Relaxed structures: Pm-3m ScPd3(111) on P63/mmc Mg(0001)

1 cell of ScPd3(111) on 3 of Mg(0001), with [1-10] along [1-100]; the film is strained by −3.0% and −3.0% in the plane and +2.3% along its normal. The learned potential PET-MAD placed the film on the substrate, for up to three pairs of terminations. DFT then relaxed up to 6 Å on each side of the interface, with the rest of the substrate held and the rest of the film rigid, and the same atoms of each slab alone.

The interface (15 Mg, 18 Pd and 6 Sc atoms), relaxed in r2SCAN+rVV10:
39
Lattice="0 5.4417 0 -4.7126 -2.7208 0 0 0 38.4" pbc="T T F"
Mg -3.142 -1.814 6.994
Mg -1.571 0.907 6.994
Mg 0 3.628 6.994
Mg -4.711 -0.908 9.61
Mg -3.14 1.813 9.61
Mg -1.57 4.534 9.61
Mg -3.142 -1.814 12.207
Mg -1.571 0.907 12.207
Mg 0 3.628 12.207
Mg -1.58 -0.888 14.75
Mg -3.147 1.808 14.796
Mg -0.031 1.81 14.764
Mg -3.094 -1.747 17.33
Mg -0.024 3.577 17.34
Mg -1.611 0.817 17.465
Pd -3.744 -0.186 19.567
Pd -1.406 3.914 19.569
Pd -1.372 1.237 19.905
Sc -3.768 2.523 20.028
Sc -2.183 -0.161 22.125
Pd -4.545 1.188 22.098
Pd -4.525 -1.503 22.166
Pd -2.172 2.583 22.164
Pd -2.967 -1.522 24.479
Pd -0.611 -0.162 24.479
Pd -2.967 1.199 24.479
Sc -0.611 2.559 24.479
Pd -3.753 -0.162 26.822
Pd -1.397 1.199 26.822
Sc -3.753 2.559 26.822
Pd -1.397 3.919 26.822
Pd -4.539 -1.521 29.144
Pd -4.54 1.2 29.145
Pd -2.182 2.561 29.145
Sc -2.183 -0.161 29.158
Pd -2.962 -1.51 31.445
Pd -0.626 -0.159 31.444
Pd -2.963 1.188 31.444
Sc -0.612 2.563 31.44

The strained slab of Pm-3m ScPd3(111) alone (18 Pd and 6 Sc atoms), relaxed in r2SCAN+rVV10:
24
Lattice="0 5.4417 0 -4.7126 -2.7208 0 0 0 25.6" pbc="T T F"
Pd -3.765 -0.173 6.98
Pd -1.415 1.19 6.977
Pd -1.421 3.915 6.98
Sc -3.775 2.545 7.051
Pd -4.554 -1.527 9.299
Sc -2.198 -0.165 9.285
Pd -4.555 1.195 9.298
Pd -2.2 2.555 9.298
Pd -2.982 -1.522 11.629
Pd -0.626 -0.162 11.629
Pd -2.982 1.199 11.629
Sc -0.626 2.559 11.629
Pd -3.768 -0.162 13.972
Pd -1.411 1.199 13.972
Sc -3.768 2.559 13.972
Pd -1.411 3.92 13.972
Pd -4.554 -1.521 16.294
Sc -2.197 -0.161 16.308
Pd -4.554 1.2 16.295
Pd -2.197 2.561 16.295
Pd -2.977 -1.51 18.595
Pd -0.64 -0.159 18.594
Pd -2.977 1.188 18.594
Sc -0.626 2.563 18.59
